Relaxed structures from a DFT study of these cases:
- tricarbonyl(cycloheptatriene)molybdenum adsorbed on β-Si3N4(0001) with 6.0 OH and 6.0 NH per nm²
- the reaction O-H* + Mo(cht)(CO)3 → O-Mo(CO)3(cht·H)* (Mo(cht)(CO)3 = tricarbonyl(cycloheptatriene)molybdenum) on β-Si3N4(0001) with 6.0 OH and 6.0 NH per nm²
- the reaction Mo(cht)(CO)3 → Mo(cht)(CO)2* + CO (Mo(cht)(CO)3 = tricarbonyl(cycloheptatriene)molybdenum) on β-Si3N4(0001) with 6.0 OH and 6.0 NH per nm²

They can include metastable forms and reference structures, such as a clean host or a free molecule. Learned potentials proposed many of the starting structures, and made any amorphous part.

A slab (C10H44MoN60O12Si45), relaxed in r2SCAN+rVV10 with the first 60 atoms held:
172
Lattice="13.1581 0 0 -6.5791 11.3953 0 0 0 30" pbc="T T F"
H 10.907 0.976 6
H 6.859 1.361 6
H 1.971 1.461 6
H 4.328 4.775 6
H 0.28 5.159 6
H 8.55 5.26 6
H -2.251 8.573 6
H 6.859 8.958 6
H 1.971 9.058 6
H 4.546 1.866 6.36
H -0.657 2.727 6.36
H 9.268 3.005 6.359
H -2.033 5.664 6.36
H 5.922 6.525 6.36
H 2.69 6.803 6.359
H 4.546 9.463 6.36
H -0.657 10.323 6.36
H -3.89 10.602 6.359
N 8.772 0 7.197
Si 10.487 0.212 7.197
Si 7.731 1.378 7.197
Si 1.52 2.207 7.197
N -0.203 2.392 7.197
N 4.609 2.426 7.197
N 8.752 2.779 7.197
N 2.193 3.798 7.197
Si 3.908 4.011 7.197
Si 1.152 5.177 7.197
Si 8.099 6.006 7.197
N -1.97 6.225 7.197
N 6.376 6.19 7.197
N 2.173 6.577 7.197
N -4.386 7.597 7.197
Si -2.672 7.809 7.197
Si 7.731 8.975 7.197
Si 1.52 9.804 7.197
N -0.203 9.989 7.197
N 4.609 10.023 7.197
N -4.406 10.375 7.197
N 4.386 0 8.649
N 10.985 1.02 8.649
N 1.97 1.372 8.649
N 6.782 1.406 8.649
Si 5.059 1.591 8.649
Si -1.152 2.42 8.649
Si 9.251 3.586 8.649
N -2.193 3.798 8.649
N 4.406 4.818 8.649
N 0.203 5.205 8.649
N 8.549 5.171 8.649
Si -1.52 5.39 8.649
Si 5.427 6.218 8.649
Si 2.672 7.384 8.649
N 4.386 7.597 8.649
N -2.173 8.617 8.649
N 1.97 8.969 8.649
N 6.782 9.003 8.649
Si 5.059 9.188 8.649
Si -1.152 10.017 8.649
Si -3.908 11.183 8.649
N 8.769 -0.001 10.114
Si 10.489 0.199 10.098
Si 7.737 1.39 10.099
Si 1.505 2.21 10.097
N -0.22 2.393 10.099
N 4.614 2.409 10.101
N 8.764 2.79 10.098
N 2.193 3.8 10.117
Si 3.914 3.996 10.099
Si 1.162 5.191 10.098
Si 8.084 6.008 10.097
N -1.966 6.206 10.099
N 6.359 6.198 10.099
N 2.189 6.591 10.101
N -4.385 7.597 10.123
Si -2.664 7.794 10.098
Si 7.741 8.988 10.096
Si 1.503 9.806 10.098
N -0.223 9.994 10.102
N 4.615 10.007 10.102
N -4.393 10.389 10.102
N 10.983 0.997 11.55
N 1.953 1.384 11.545
N 4.418 4.794 11.549
N 0.222 5.232 11.548
N 8.523 5.172 11.548
N 6.803 9.021 11.549
N 6.798 1.431 11.551
Si 5.076 1.589 11.568
Si -1.162 2.396 11.565
Si 9.249 3.601 11.558
Si -1.497 5.376 11.557
Si 5.412 6.205 11.561
Si 2.665 7.405 11.565
N -2.16 8.588 11.552
N 1.938 8.973 11.551
Si 5.082 9.189 11.568
Si -1.167 10.005 11.567
Si -3.916 11.206 11.567
N 4.384 0 11.663
N -2.19 3.792 11.654
N 4.387 7.602 11.668
N -0.155 2.404 12.947
Si 10.468 0.225 13.017
Si 7.734 1.365 13.015
Si 1.538 2.229 13.009
N 4.571 2.444 12.974
N 8.764 2.738 12.968
Si 3.894 4.019 13.018
Si 1.149 5.159 13.019
Si 8.115 6.01 13.012
N -2.018 6.225 12.962
N 6.413 6.217 12.966
N 2.178 6.537 12.972
Si -2.682 7.804 13.01
Si 7.737 8.951 13.009
Si 1.531 9.819 13.016
N -0.176 10.018 12.98
N 4.584 10.053 12.979
N -4.408 10.332 12.973
N 8.768 0.001 13.12
N 2.198 3.809 13.14
N -4.381 7.59 13.154
H 9.533 2.652 13.632
H -2.482 5.601 13.621
H 2.953 6.434 13.627
H 6.11 6.939 13.619
H 4.127 9.431 13.646
H -0.483 10.733 13.644
H 4.129 1.822 13.653
H -0.534 2.97 13.701
H -3.649 10.275 13.653
H 8.444 4.233 14.246
H 5.275 5.204 14.225
H -0.563 5.766 14.226
H 1.88 8.034 14.223
H -1.311 9.023 14.206
H 1.859 0.483 14.291
O 10.856 1.093 14.344
O 6.791 1.322 14.339
O 2.071 1.427 14.321
H 6.033 1.922 14.307
O 4.359 4.896 14.317
O 0.173 5.141 14.326
O 8.627 5.185 14.327
O -2.2 8.641 14.325
O 6.751 8.865 14.312
O 2.058 8.985 14.318
H 6.07 9.555 14.309
H 11.777 1.075 14.626
O 4.403 0.029 15.501
O 6.524 11.337 15.958
H 8.149 7.81 16.061
C -2.919 11.024 16.297
H -2.713 8.04 16.516
C -5.704 11.004 16.565
C 8.42 8.052 17.081
C -3.394 8.197 17.345
H 6.387 7.807 17.641
Mo -4.189 10.398 17.657
C 7.35 7.925 18.135
C 2.529 0.835 18.368
C -2.789 8.704 18.544
H -1.705 8.706 18.562
H 7.507 7.029 18.75
O 2.641 1.915 18.757
C 7.307 9.167 18.989
H 6.336 9.616 19.162
C -3.417 9.342 19.621
C -4.816 9.621 19.782
H -2.76 9.77 20.369
H -5.052 10.364 20.537

A slab (C9H44MoN60O11Si45), relaxed in r2SCAN+rVV10 with the first 60 atoms held:
170
Lattice="13.1581 0 0 -6.5791 11.3953 0 0 0 30" pbc="T T F"
H 10.907 0.976 6
H 6.859 1.361 6
H 1.971 1.461 6
H 4.328 4.775 6
H 0.28 5.159 6
H 8.55 5.26 6
H -2.251 8.573 6
H 6.859 8.958 6
H 1.971 9.058 6
H 4.546 1.866 6.36
H -0.657 2.727 6.36
H 9.268 3.005 6.359
H -2.033 5.664 6.36
H 5.922 6.525 6.36
H 2.69 6.803 6.359
H 4.546 9.463 6.36
H -0.657 10.323 6.36
H -3.89 10.602 6.359
N 8.772 0 7.197
Si 10.487 0.212 7.197
Si 7.731 1.378 7.197
Si 1.52 2.207 7.197
N -0.203 2.392 7.197
N 4.609 2.426 7.197
N 8.752 2.779 7.197
N 2.193 3.798 7.197
Si 3.908 4.011 7.197
Si 1.152 5.177 7.197
Si 8.099 6.006 7.197
N -1.97 6.225 7.197
N 6.376 6.19 7.197
N 2.173 6.577 7.197
N -4.386 7.597 7.197
Si -2.672 7.809 7.197
Si 7.731 8.975 7.197
Si 1.52 9.804 7.197
N -0.203 9.989 7.197
N 4.609 10.023 7.197
N -4.406 10.375 7.197
N 4.386 0 8.649
N 10.985 1.02 8.649
N 1.97 1.372 8.649
N 6.782 1.406 8.649
Si 5.059 1.591 8.649
Si -1.152 2.42 8.649
Si 9.251 3.586 8.649
N -2.193 3.798 8.649
N 4.406 4.818 8.649
N 0.203 5.205 8.649
N 8.549 5.171 8.649
Si -1.52 5.39 8.649
Si 5.427 6.218 8.649
Si 2.672 7.384 8.649
N 4.386 7.597 8.649
N -2.173 8.617 8.649
N 1.97 8.969 8.649
N 6.782 9.003 8.649
Si 5.059 9.188 8.649
Si -1.152 10.017 8.649
Si -3.908 11.183 8.649
Si 10.489 0.201 10.096
Si 7.736 1.388 10.099
Si 1.506 2.211 10.102
N -0.221 2.398 10.101
N 4.612 2.408 10.101
N 8.759 2.793 10.1
N 2.192 3.8 10.117
Si 3.913 3.998 10.099
Si 1.163 5.191 10.097
Si 8.085 6.007 10.098
N -1.965 6.207 10.099
N 6.361 6.189 10.098
N 2.189 6.59 10.1
N -4.378 7.594 10.119
Si -2.662 7.795 10.094
Si 7.742 8.981 10.097
Si 1.505 9.804 10.1
N -0.221 10.001 10.099
N 4.616 10.009 10.099
N -4.398 10.389 10.104
N 2.19 11.393 10.116
N 10.962 1.02 11.537
N 4.416 4.793 11.55
N 0.22 5.235 11.548
N -2.147 8.592 11.545
N 6.802 8.974 11.542
N 1.944 1.384 11.558
N 6.792 1.423 11.551
Si 5.069 1.591 11.571
Si -1.169 2.403 11.562
Si 9.245 3.603 11.561
N 8.528 5.176 11.55
Si -1.498 5.385 11.558
Si 5.417 6.202 11.562
Si 2.674 7.404 11.564
N 1.933 8.966 11.551
Si 5.084 9.186 11.563
Si -1.168 10.02 11.555
Si -3.933 11.201 11.577
N 4.374 0.003 11.667
N -2.193 3.802 11.664
N 4.392 7.594 11.656
N 4.579 10.079 12.917
Si 10.463 0.222 13.004
Si 7.729 1.365 13.013
Si 1.527 2.215 13.028
N -0.177 2.411 12.973
N 4.568 2.449 12.972
N 8.752 2.743 12.974
Si 3.887 4.017 13.016
Si 1.155 5.161 13.013
Si 8.121 6.012 13.017
N -2.011 6.24 12.973
N 6.42 6.212 12.969
N 2.187 6.535 12.974
Si -2.689 7.82 12.994
Si 7.717 8.943 13.011
Si 1.55 9.81 13.022
N -0.177 10.022 12.979
N -4.439 10.319 12.957
N 8.763 0.002 13.128
N 2.188 3.802 13.132
N -4.368 7.591 13.152
H 9.53 2.629 13.625
H -0.488 3.119 13.637
H -2.523 5.618 13.601
H 2.967 6.426 13.623
H 6.101 6.906 13.644
H -0.441 10.789 13.603
H 4.18 1.838 13.69
H -3.805 10.429 13.746
H 4.634 9.556 13.782
H -1.207 9.094 13.96
H -0.615 5.732 14.125
H 8.47 4.229 14.23
H 1.887 8.005 14.187
O 10.902 1.086 14.32
O 6.799 1.279 14.345
H 11.827 1.373 14.264
O 4.336 4.895 14.32
O 0.148 5.147 14.301
H 5.26 5.184 14.258
O 8.651 5.181 14.323
O -2.084 8.701 14.259
O 6.667 8.833 14.259
O 2.004 8.961 14.334
O 2.051 1.45 14.362
H 6.076 1.913 14.427
H 1.606 0.659 14.689
H 6.878 9.395 15.026
H -0.369 7.158 15.886
O 4.553 1.116 16.031
O -5.34 10.527 16.053
C -2.157 11.357 16.053
C -4.248 10.063 16.169
H 0.811 9.094 16.429
Mo -2.477 9.455 16.375
C -0.759 7.739 16.718
H -2.37 6.325 16.814
C -0.062 8.875 17.034
C -2.026 7.274 17.21
C -2.91 7.93 18.084
H 0.321 10.615 18.182
H -3.848 7.417 18.269
C -0.293 9.718 18.26
C -1.744 10.138 18.381
C -2.812 9.249 18.606
H -1.909 11.151 18.732
H -3.707 9.632 19.081
H 0.036 9.18 19.16

A slab (C9H44MoN60O11Si45), relaxed in r2SCAN+rVV10 with the first 60 atoms held:
170
Lattice="13.1581 0 0 -6.5791 11.3953 0 0 0 30" pbc="T T F"
H 10.907 0.976 6
H 6.859 1.361 6
H 1.971 1.461 6
H 4.328 4.775 6
H 0.28 5.159 6
H 8.55 5.26 6
H -2.251 8.573 6
H 6.859 8.958 6
H 1.971 9.058 6
H 4.546 1.866 6.36
H -0.657 2.727 6.36
H 9.268 3.005 6.359
H -2.033 5.664 6.36
H 5.922 6.525 6.36
H 2.69 6.803 6.359
H 4.546 9.463 6.36
H -0.657 10.323 6.36
H -3.89 10.602 6.359
N 8.772 0 7.197
Si 10.487 0.212 7.197
Si 7.731 1.378 7.197
Si 1.52 2.207 7.197
N -0.203 2.392 7.197
N 4.609 2.426 7.197
N 8.752 2.779 7.197
N 2.193 3.798 7.197
Si 3.908 4.011 7.197
Si 1.152 5.177 7.197
Si 8.099 6.006 7.197
N -1.97 6.225 7.197
N 6.376 6.19 7.197
N 2.173 6.577 7.197
N -4.386 7.597 7.197
Si -2.672 7.809 7.197
Si 7.731 8.975 7.197
Si 1.52 9.804 7.197
N -0.203 9.989 7.197
N 4.609 10.023 7.197
N -4.406 10.375 7.197
N 4.386 0 8.649
N 10.985 1.02 8.649
N 1.97 1.372 8.649
N 6.782 1.406 8.649
Si 5.059 1.591 8.649
Si -1.152 2.42 8.649
Si 9.251 3.586 8.649
N -2.193 3.798 8.649
N 4.406 4.818 8.649
N 0.203 5.205 8.649
N 8.549 5.171 8.649
Si -1.52 5.39 8.649
Si 5.427 6.218 8.649
Si 2.672 7.384 8.649
N 4.386 7.597 8.649
N -2.173 8.617 8.649
N 1.97 8.969 8.649
N 6.782 9.003 8.649
Si 5.059 9.188 8.649
Si -1.152 10.017 8.649
Si -3.908 11.183 8.649
N 8.772 -0.001 10.121
Si 10.493 0.199 10.098
Si 7.742 1.392 10.097
Si 1.504 2.211 10.095
N -0.222 2.395 10.1
N 4.615 2.41 10.099
N 8.766 2.793 10.102
N 2.194 3.798 10.11
Si 3.913 3.999 10.097
Si 1.159 5.186 10.102
Si 8.083 6.007 10.1
N -1.961 6.208 10.103
N 6.358 6.2 10.1
N 2.183 6.59 10.103
N -4.386 7.597 10.121
Si -2.666 7.793 10.094
Si 7.738 8.986 10.098
Si 1.507 9.805 10.099
N -0.219 9.997 10.098
N 4.609 10.003 10.1
N -4.392 10.385 10.097
N 10.991 0.995 11.55
N 1.947 1.375 11.539
N 6.8 1.423 11.548
N 4.422 4.795 11.545
N -2.168 8.601 11.541
N 6.794 9.024 11.546
Si 5.081 1.592 11.562
Si -1.164 2.404 11.567
Si 9.248 3.611 11.568
N 0.223 5.215 11.557
N 8.523 5.178 11.551
Si -1.496 5.389 11.574
Si 5.417 6.206 11.567
Si 2.655 7.396 11.573
N 1.93 8.968 11.555
Si 5.072 9.181 11.563
Si -1.171 10.01 11.551
Si -3.917 11.203 11.557
N 4.384 0.005 11.661
N -2.189 3.8 11.667
N 4.378 7.594 11.669
Si 10.462 0.223 13.015
Si 7.736 1.365 13.012
Si 1.542 2.218 13.004
N -0.163 2.4 12.969
N 4.585 2.446 12.974
N 8.759 2.734 12.967
Si 3.898 4.021 13.009
Si 1.146 5.143 13.03
Si 8.12 6.013 13.026
N 6.417 6.221 12.968
N -1.998 6.265 12.96
N 2.157 6.534 12.987
Si -2.701 7.809 12.991
Si 7.721 8.962 13.016
Si 1.528 9.811 13.02
N -0.187 10.022 12.981
N 4.556 10.04 12.965
N -4.409 10.336 12.962
N 2.209 3.79 13.097
N -4.39 7.606 13.15
N 2.183 11.391 13.144
H 4.101 1.829 13.627
H -0.457 3.108 13.643
H 2.929 6.44 13.648
H 4.106 9.418 13.636
H -3.652 10.264 13.64
H -0.447 10.808 13.581
H 9.514 2.669 13.65
H -2.297 5.666 13.728
H 6.103 6.91 13.652
H -1.297 9.142 14.026
H 1.86 0.44 14.229
H 6.023 1.965 14.231
O -2.19 8.767 14.246
H 6.015 9.586 14.232
O 10.911 1.082 14.325
O 6.746 1.319 14.313
O 2.076 1.384 14.306
H 11.827 1.397 14.268
H 8.435 4.257 14.314
O 4.329 4.89 14.321
H 5.251 5.183 14.299
O 8.639 5.201 14.332
H 1.841 8.033 14.257
O 6.739 8.944 14.313
O 2.031 8.983 14.332
O 0.262 4.938 14.363
H -0.442 5.466 14.761
H -1.529 11.298 15.554
O -1.816 5.454 16.026
C -2.053 6.588 16.265
H 2.877 0.117 16.39
H 0.262 10.016 16.374
C -4.29 7.692 16.455
Mo -2.459 8.423 16.484
C -1.749 10.752 16.469
O 7.818 7.227 16.585
C -0.676 9.91 16.909
C -3.033 10.865 16.945
C -0.708 8.915 17.909
H 0.211 8.351 18.028
C -3.487 10.402 18.305
H -4.571 10.507 18.362
C -3.135 8.949 18.554
C -1.822 8.452 18.658
H -3.886 8.373 19.083
H -3.063 11.049 19.086
H -1.661 7.537 19.217

A slab (C9H44MoN60O11Si45), relaxed in r2SCAN+rVV10 with the first 60 atoms held:
170
Lattice="13.1581 0 0 -6.5791 11.3953 0 0 0 30" pbc="T T F"
H 10.907 0.976 6
H 6.859 1.361 6
H 1.971 1.461 6
H 4.328 4.775 6
H 0.28 5.159 6
H 8.55 5.26 6
H -2.251 8.573 6
H 6.859 8.958 6
H 1.971 9.058 6
H 4.546 1.866 6.36
H -0.657 2.727 6.36
H 9.268 3.005 6.359
H -2.033 5.664 6.36
H 5.922 6.525 6.36
H 2.69 6.803 6.359
H 4.546 9.463 6.36
H -0.657 10.323 6.36
H -3.89 10.602 6.359
N 8.772 0 7.197
Si 10.487 0.212 7.197
Si 7.731 1.378 7.197
Si 1.52 2.207 7.197
N -0.203 2.392 7.197
N 4.609 2.426 7.197
N 8.752 2.779 7.197
N 2.193 3.798 7.197
Si 3.908 4.011 7.197
Si 1.152 5.177 7.197
Si 8.099 6.006 7.197
N -1.97 6.225 7.197
N 6.376 6.19 7.197
N 2.173 6.577 7.197
N -4.386 7.597 7.197
Si -2.672 7.809 7.197
Si 7.731 8.975 7.197
Si 1.52 9.804 7.197
N -0.203 9.989 7.197
N 4.609 10.023 7.197
N -4.406 10.375 7.197
N 4.386 0 8.649
N 10.985 1.02 8.649
N 1.97 1.372 8.649
N 6.782 1.406 8.649
Si 5.059 1.591 8.649
Si -1.152 2.42 8.649
Si 9.251 3.586 8.649
N -2.193 3.798 8.649
N 4.406 4.818 8.649
N 0.203 5.205 8.649
N 8.549 5.171 8.649
Si -1.52 5.39 8.649
Si 5.427 6.218 8.649
Si 2.672 7.384 8.649
N 4.386 7.597 8.649
N -2.173 8.617 8.649
N 1.97 8.969 8.649
N 6.782 9.003 8.649
Si 5.059 9.188 8.649
Si -1.152 10.017 8.649
Si -3.908 11.183 8.649
N 8.773 0.002 10.113
Si 10.493 0.2 10.097
Si 7.743 1.393 10.096
Si 1.505 2.209 10.095
N -0.22 2.391 10.099
N 4.615 2.407 10.099
N 8.764 2.796 10.104
N 2.198 3.794 10.111
Si 3.916 3.997 10.098
Si 1.162 5.181 10.097
Si 8.081 6.005 10.103
N -1.962 6.211 10.101
N 6.357 6.201 10.099
N 2.178 6.59 10.102
N 8.77 7.596 10.125
Si -2.668 7.796 10.094
Si 7.737 8.986 10.098
Si 1.51 9.807 10.101
N -0.219 9.993 10.103
N 4.61 10.005 10.099
N -4.392 10.385 10.097
N 10.996 0.993 11.548
N 1.945 1.371 11.542
N 6.8 1.424 11.546
N 4.425 4.792 11.546
N 0.221 5.178 11.543
N -2.188 8.612 11.545
N 6.793 9.029 11.55
Si 5.082 1.592 11.562
Si -1.163 2.405 11.564
Si 9.248 3.611 11.571
N 8.519 5.178 11.558
Si -1.494 5.382 11.563
Si 5.409 6.21 11.562
Si 2.647 7.397 11.575
N 1.941 8.977 11.557
Si 5.067 9.181 11.563
Si -1.165 10.004 11.56
Si -3.91 11.202 11.553
N 4.391 0.002 11.668
N -2.191 3.795 11.657
N 4.373 7.597 11.664
N -2 6.27 12.925
Si 10.461 0.222 13.01
Si 7.735 1.364 13.01
Si 1.542 2.214 13.009
N -0.163 2.408 12.97
N 4.582 2.446 12.972
N 8.754 2.74 12.975
Si 3.899 4.027 13.014
Si 1.149 5.137 13.007
Si 8.115 6.012 13.032
N 6.412 6.236 12.959
N 2.139 6.52 12.955
Si -2.702 7.797 12.987
Si 7.723 8.961 13.013
Si 1.538 9.802 13.031
N -0.186 9.99 13.005
N 4.564 10.04 12.972
N -4.397 10.331 12.962
N 8.762 0 13.114
N 2.21 3.783 13.119
N -4.392 7.607 13.168
H 4.096 1.828 13.621
H 6.09 6.927 13.635
H 4.094 9.42 13.632
H -3.611 10.229 13.601
H -0.443 10.772 13.612
H 9.513 2.669 13.652
H -0.479 3.097 13.652
H 2.796 6.597 13.727
H -1.966 5.736 13.787
H -1.274 9.075 14.02
H 1.871 0.416 14.175
H 6.011 1.946 14.213
H 6.002 9.577 14.211
O 10.905 1.082 14.324
O 6.74 1.308 14.308
O 2.064 1.362 14.305
H 11.824 1.387 14.273
H 8.414 4.251 14.308
O 4.359 4.874 14.329
O 0.124 5.034 14.274
H 5.275 5.185 14.259
O -2.165 8.705 14.274
O 6.748 8.96 14.324
O 2.132 9.053 14.342
O 8.568 5.205 14.364
H 1.687 8.3 14.765
H 0.339 5.595 15.034
H -4.105 10.358 15.756
O 0.882 7.171 15.969
C -0.204 7.599 16.222
C -2.228 6.215 16.345
O -2.288 5.059 16.386
Mo -1.978 8.158 16.495
H 7.901 8.484 16.5
C -3.702 9.875 16.641
H -2.111 11.31 16.574
C -4.387 8.77 17.077
C -2.441 10.405 17.073
C -1.547 9.859 18.014
H -0.612 10.395 18.13
H 8.406 7.171 18.422
C -4.149 8.079 18.394
C -2.694 7.692 18.572
C -1.636 8.612 18.69
H -2.52 6.729 19.038
H -0.731 8.289 19.192
H -4.489 8.715 19.223

A slab (C10H44MoN60O12Si45), relaxed in r2SCAN+rVV10 with the first 60 atoms held:
172
Lattice="13.1581 0 0 -6.5791 11.3953 0 0 0 30" pbc="T T F"
H 10.907 0.976 6
H 6.859 1.361 6
H 1.971 1.461 6
H 4.328 4.775 6
H 0.28 5.159 6
H 8.55 5.26 6
H -2.251 8.573 6
H 6.859 8.958 6
H 1.971 9.058 6
H 4.546 1.866 6.36
H -0.657 2.727 6.36
H 9.269 3.005 6.359
H -2.033 5.664 6.36
H 5.922 6.525 6.36
H 2.689 6.803 6.359
H 4.546 9.463 6.36
H -0.657 10.323 6.36
H -3.89 10.602 6.359
N 8.772 0 7.197
Si 10.487 0.212 7.197
Si 7.731 1.379 7.197
Si 1.52 2.207 7.197
N -0.203 2.392 7.197
N 4.609 2.426 7.197
N 8.752 2.779 7.197
N 2.193 3.798 7.197
Si 3.908 4.011 7.197
Si 1.152 5.177 7.197
Si 8.099 6.006 7.197
N -1.97 6.225 7.197
N 6.376 6.191 7.197
N 2.173 6.577 7.197
N -4.386 7.597 7.197
Si -2.672 7.809 7.197
Si 7.731 8.975 7.197
Si 1.52 9.804 7.197
N -0.203 9.989 7.197
N 4.609 10.023 7.197
N -4.406 10.375 7.197
N 4.386 0 8.649
N 10.985 1.02 8.649
N 1.97 1.372 8.649
N 6.783 1.406 8.649
Si 5.059 1.591 8.649
Si -1.152 2.42 8.649
Si 9.251 3.586 8.649
N -2.193 3.799 8.649
N 4.406 4.818 8.649
N 0.203 5.205 8.649
N 8.549 5.171 8.649
Si -1.52 5.389 8.649
Si 5.427 6.218 8.649
Si 2.672 7.384 8.649
N 4.386 7.597 8.649
N -2.173 8.617 8.649
N 1.97 8.969 8.649
N 6.782 9.003 8.649
Si 5.059 9.188 8.649
Si -1.152 10.017 8.649
Si -3.908 11.183 8.649
N 8.771 0.001 10.118
Si 10.493 0.195 10.098
Si 7.74 1.393 10.098
Si 1.502 2.206 10.103
N -0.222 2.389 10.103
N 4.611 2.41 10.1
N 8.763 2.794 10.101
N 2.189 3.794 10.122
Si 3.909 3.999 10.098
Si 1.159 5.187 10.096
Si 8.09 6.01 10.097
N -1.962 6.208 10.097
N 6.362 6.192 10.099
N 2.183 6.587 10.094
N -4.386 7.602 10.118
Si -2.665 7.795 10.096
Si 7.738 8.99 10.101
Si 1.505 9.808 10.096
N -0.221 9.998 10.099
N 4.612 10.002 10.1
N -4.394 10.392 10.1
N 6.798 1.43 11.549
N 0.218 5.222 11.545
N 8.562 5.194 11.541
N -2.16 8.593 11.546
N 1.938 8.97 11.546
N 10.993 0.985 11.553
N 1.939 1.376 11.569
Si 5.079 1.593 11.563
Si -1.172 2.397 11.564
Si 9.244 3.611 11.563
N 4.398 4.798 11.55
Si -1.504 5.379 11.559
Si 5.422 6.198 11.566
Si 2.665 7.402 11.554
N 4.383 7.589 11.649
N 6.799 9.031 11.553
Si 5.077 9.173 11.563
Si -1.166 10.004 11.559
Si -3.913 11.2 11.563
N 4.386 0.005 11.665
N 10.966 3.791 11.656
N 6.442 6.188 12.923
Si 10.463 0.209 13.016
Si 7.735 1.362 13.013
Si 1.512 2.228 13.021
N -0.183 2.419 12.973
N 4.563 2.452 12.973
N 8.755 2.736 12.965
Si 3.889 4.034 13.014
Si 1.143 5.164 13.014
Si 8.122 6.021 13.013
N -2.014 6.234 12.962
N 2.173 6.533 12.957
Si -2.681 7.811 13.01
Si 7.722 8.952 13.027
Si 1.532 9.809 13.012
N -0.173 10.016 12.97
N 4.558 10.026 12.969
N -4.396 10.336 12.972
N 2.184 11.389 13.135
N 2.185 3.796 13.156
N -4.376 7.608 13.153
H 4.11 1.823 13.635
H -0.514 3.107 13.65
H -2.472 5.615 13.632
H 2.942 6.472 13.621
H 4.095 9.403 13.63
H -3.611 10.223 13.614
H -0.467 10.748 13.616
H 9.507 2.674 13.651
H 5.955 6.33 13.799
H 1.924 0.401 14.198
H 6.03 1.99 14.21
H -0.569 5.765 14.249
H -1.266 8.983 14.176
H 5.999 9.572 14.202
O 10.882 1.05 14.342
O 6.738 1.33 14.311
H 11.788 1.385 14.348
H 8.411 4.277 14.319
O 4.403 4.939 14.273
O 0.17 5.14 14.315
O 8.646 5.215 14.332
H 1.84 8.04 14.277
O -2.179 8.666 14.307
O 2.048 8.986 14.324
O 6.764 8.988 14.343
O 2 1.367 14.359
H 3.841 4.93 15.068
H -2.009 10.753 15.716
H -4.038 9.474 15.75
O -1.214 3.128 16.067
C -0.161 2.675 16.248
O 2.57 4.948 16.287
C -3.993 10.403 16.309
C -2.848 11.12 16.3
C 2.207 3.834 16.379
H 7.004 10.521 16.526
H 4.66 1.676 16.569
Mo 1.63 2.046 16.715
C 3.91 1.002 16.974
C -5.215 10.835 16.972
C 1.346 0.009 18.214
C 3.418 1.268 18.232
C 1.18 2.764 18.447
H 0.397 0.175 18.709
H 3.769 2.146 18.761
C 2.626 0.227 18.984
H -3.386 10.684 19.051
O 0.9 3.227 19.47
H 2.407 0.574 19.992
